Relaxed structures from a DFT study of CH2C adsorbed on Al/Co-terminated CoAl(110)

They can include metastable forms and reference structures, such as a clean host or a free molecule. Learned potentials proposed many of the starting structures, and made any amorphous part.

A slab (Al32C2Co32H2), relaxed in rev-vdW-DF2 with the first 32 atoms held:
68
Lattice="9.8332 0 0 -3.2777 9.2708 0 0 0 22.5" pbc="T T F"
Al 0 0 6
Co 2.458 0 6
Al 4.917 0 6
Co 7.375 0 6
Co -0.819 2.318 6
Al 1.639 2.318 6
Co 4.097 2.318 6
Al 6.555 2.318 6
Al -1.639 4.635 6
Co 0.819 4.635 6
Al 3.278 4.635 6
Co 5.736 4.635 6
Co -2.458 6.953 6
Al 0 6.953 6
Co 2.458 6.953 6
Al 4.917 6.953 6
Co 0.819 1.159 8.007
Al 3.278 1.159 8.007
Co 5.736 1.159 8.007
Al 8.194 1.159 8.007
Al 0 3.477 8.007
Co 2.458 3.477 8.007
Al 4.917 3.477 8.007
Co 7.375 3.477 8.007
Co -0.819 5.794 8.007
Al 1.639 5.794 8.007
Co 4.097 5.794 8.007
Al 6.555 5.794 8.007
Al -1.639 8.112 8.007
Co 0.819 8.112 8.007
Al 3.278 8.112 8.007
Co 5.736 8.112 8.007
Co 2.445 0.013 10.009
Al 4.917 0 10.005
Co -0.803 2.309 10.009
Al 1.644 2.325 10.025
Co 4.091 2.317 9.999
Al 6.548 2.324 10.016
Al -1.639 4.635 10.005
Co 0.821 4.63 9.999
Al 3.275 4.632 10.018
Co 5.73 4.641 9.996
Al 0.008 6.948 10.016
Co 2.466 6.95 9.996
Al 4.912 6.947 10.031
Co 7.361 6.966 10.015
Co 4.114 9.262 10.015
Al 6.551 9.265 10
Co 5.716 1.142 11.934
Co 7.379 3.507 11.93
Co -0.83 5.77 11.934
Co 4.085 5.777 11.948
Co 0.847 8.126 11.93
Co 0.758 1.072 12.029
Co 2.459 3.478 11.952
Al 3.269 1.153 12.144
Al 8.119 1.232 12.097
Al -0.003 3.467 12.143
Al 4.926 3.462 12.134
Al 1.621 5.799 12.134
Al 6.559 5.792 12.123
Al -1.545 8.065 12.097
Al 3.275 8.115 12.122
Co 5.752 8.134 12.068
C 0.039 0.066 13.293
C 5.984 8.469 14.19
H 6.575 7.715 14.724
H 5.071 8.769 14.718

A slab (Al32C2Co32H2), relaxed in rev-vdW-DF2 with the first 32 atoms held:
68
Lattice="9.8332 0 0 -3.2777 9.2708 0 0 0 22.5" pbc="T T F"
Al 0 0 6
Co 2.458 0 6
Al 4.917 0 6
Co 7.375 0 6
Co -0.819 2.318 6
Al 1.639 2.318 6
Co 4.097 2.318 6
Al 6.555 2.318 6
Al -1.639 4.635 6
Co 0.819 4.635 6
Al 3.278 4.635 6
Co 5.736 4.635 6
Co -2.458 6.953 6
Al 0 6.953 6
Co 2.458 6.953 6
Al 4.917 6.953 6
Co 0.819 1.159 8.007
Al 3.278 1.159 8.007
Co 5.736 1.159 8.007
Al 8.194 1.159 8.007
Al 0 3.477 8.007
Co 2.458 3.477 8.007
Al 4.917 3.477 8.007
Co 7.375 3.477 8.007
Co -0.819 5.794 8.007
Al 1.639 5.794 8.007
Co 4.097 5.794 8.007
Al 6.555 5.794 8.007
Al -1.639 8.112 8.007
Co 0.819 8.112 8.007
Al 3.278 8.112 8.007
Co 5.736 8.112 8.007
Al 0.004 0.001 10.021
Co 2.467 0.014 10.018
Co -0.818 2.316 10.002
Al 1.634 2.321 9.996
Co 4.087 2.305 10.017
Al 6.554 2.319 10.001
Co 0.822 4.635 10.002
Al 3.278 4.631 10.02
Co 5.728 4.636 10.001
Al 8.186 4.641 10.022
Co 2.463 6.944 10
Co -2.462 6.961 10.001
Al -0.001 6.954 10.001
Al 4.917 6.953 10.02
Al 1.651 9.262 10.023
Co 4.108 9.269 10
Co 5.776 1.183 11.929
Co 7.334 3.466 11.935
Co -0.823 5.837 11.935
Co 4.086 5.789 11.946
Co 0.81 8.067 11.929
Co 5.737 8.123 11.946
Co 0.853 1.272 11.992
Co 2.363 3.408 11.992
Al -0.086 3.538 12.138
Al 4.872 3.468 12.14
Al 6.556 5.794 12.133
Al 3.267 8.12 12.127
Al -1.646 8.157 12.14
Al 3.39 1.08 12.237
Al 8.221 1.172 12.161
Al 1.635 5.765 12.16
C 1.925 2.115 13.314
C 2.409 1.777 14.542
H 2.038 0.9 15.086
H 3.107 2.426 15.084

A slab (Al32C2Co32H2), relaxed in rev-vdW-DF2 with the first 32 atoms held:
68
Lattice="9.8332 0 0 -3.2777 9.2708 0 0 0 22.5" pbc="T T F"
Al 0 0 6
Co 2.458 0 6
Al 4.917 0 6
Co 7.375 0 6
Co -0.819 2.318 6
Al 1.639 2.318 6
Co 4.097 2.318 6
Al 6.555 2.318 6
Al -1.639 4.635 6
Co 0.819 4.635 6
Al 3.278 4.635 6
Co 5.736 4.635 6
Co -2.458 6.953 6
Al 0 6.953 6
Co 2.458 6.953 6
Al 4.917 6.953 6
Co 0.819 1.159 8.007
Al 3.278 1.159 8.007
Co 5.736 1.159 8.007
Al 8.194 1.159 8.007
Al 0 3.477 8.007
Co 2.458 3.477 8.007
Al 4.917 3.477 8.007
Co 7.375 3.477 8.007
Co -0.819 5.794 8.007
Al 1.639 5.794 8.007
Co 4.097 5.794 8.007
Al 6.555 5.794 8.007
Al -1.639 8.112 8.007
Co 0.819 8.112 8.007
Al 3.278 8.112 8.007
Co 5.736 8.112 8.007
Al 0.004 0.002 10.021
Co 2.467 0.014 10.017
Co -0.819 2.316 10.002
Al 1.633 2.322 9.996
Co 4.087 2.305 10.017
Al 6.554 2.319 10.001
Co 0.822 4.635 10.002
Al 3.278 4.631 10.02
Co 5.728 4.636 10.001
Al 8.186 4.641 10.022
Co 2.463 6.944 10
Co -2.462 6.961 10.001
Al -0.001 6.954 10.001
Al 4.917 6.953 10.02
Al 1.651 9.262 10.023
Co 4.108 9.269 10
Co 5.776 1.183 11.929
Co 7.334 3.466 11.935
Co -0.823 5.837 11.935
Co 4.087 5.789 11.946
Co 0.81 8.067 11.929
Co 5.737 8.124 11.946
Co 0.852 1.272 11.992
Co 2.363 3.408 11.992
Al -0.086 3.538 12.138
Al 4.872 3.468 12.14
Al 6.556 5.794 12.133
Al 3.267 8.12 12.127
Al -1.646 8.157 12.14
Al 3.391 1.079 12.239
Al 8.221 1.172 12.161
Al 1.635 5.765 12.161
C 1.925 2.115 13.313
C 2.414 1.77 14.538
H 2.041 0.893 15.08
H 3.117 2.414 15.08

A slab (Al32C2Co32H2), relaxed in rev-vdW-DF2 with the first 32 atoms held:
68
Lattice="9.8332 0 0 -3.2777 9.2708 0 0 0 22.5" pbc="T T F"
Al 0 0 6
Co 2.458 0 6
Al 4.917 0 6
Co 7.375 0 6
Co -0.819 2.318 6
Al 1.639 2.318 6
Co 4.097 2.318 6
Al 6.555 2.318 6
Al -1.639 4.635 6
Co 0.819 4.635 6
Al 3.278 4.635 6
Co 5.736 4.635 6
Co -2.458 6.953 6
Al 0 6.953 6
Co 2.458 6.953 6
Al 4.917 6.953 6
Co 0.819 1.159 8.007
Al 3.278 1.159 8.007
Co 5.736 1.159 8.007
Al 8.194 1.159 8.007
Al 0 3.477 8.007
Co 2.458 3.477 8.007
Al 4.917 3.477 8.007
Co 7.375 3.477 8.007
Co -0.819 5.794 8.007
Al 1.639 5.794 8.007
Co 4.097 5.794 8.007
Al 6.555 5.794 8.007
Al -1.639 8.112 8.007
Co 0.819 8.112 8.007
Al 3.278 8.112 8.007
Co 5.736 8.112 8.007
Al 4.915 0.001 10.001
Al 9.828 0.004 9.996
Co -0.817 2.318 10.002
Al 1.639 2.313 10.02
Co 4.089 2.318 10.001
Al 6.547 2.324 10.022
Al -1.64 4.637 10.001
Co 0.825 4.626 10
Al 3.278 4.635 10.02
Co 5.733 4.643 10.001
Al 0.012 6.945 10.023
Co -2.45 6.967 10.017
Co 2.469 6.951 10
Al 4.921 6.955 10.021
Co -0.83 9.258 10.017
Co 4.098 9.269 10.002
Co 5.695 1.148 11.935
Co 2.448 3.471 11.946
Co 7.372 3.519 11.935
Co -0.829 5.75 11.929
Co 4.099 5.806 11.946
Co 0.858 8.136 11.929
Co 0.725 1.091 11.992
Co 5.769 8.225 11.993
Al 3.234 1.15 12.14
Al 8.108 1.22 12.138
Al 4.917 3.476 12.133
Al 1.629 5.802 12.127
Al 6.549 5.839 12.14
Al -0.004 3.448 12.161
Al -1.528 8.034 12.238
Al 3.304 8.125 12.161
C -2.993 9.071 13.315
C -2.514 8.735 14.546
H 1.464 0.111 15.087
H 6.944 7.86 15.09
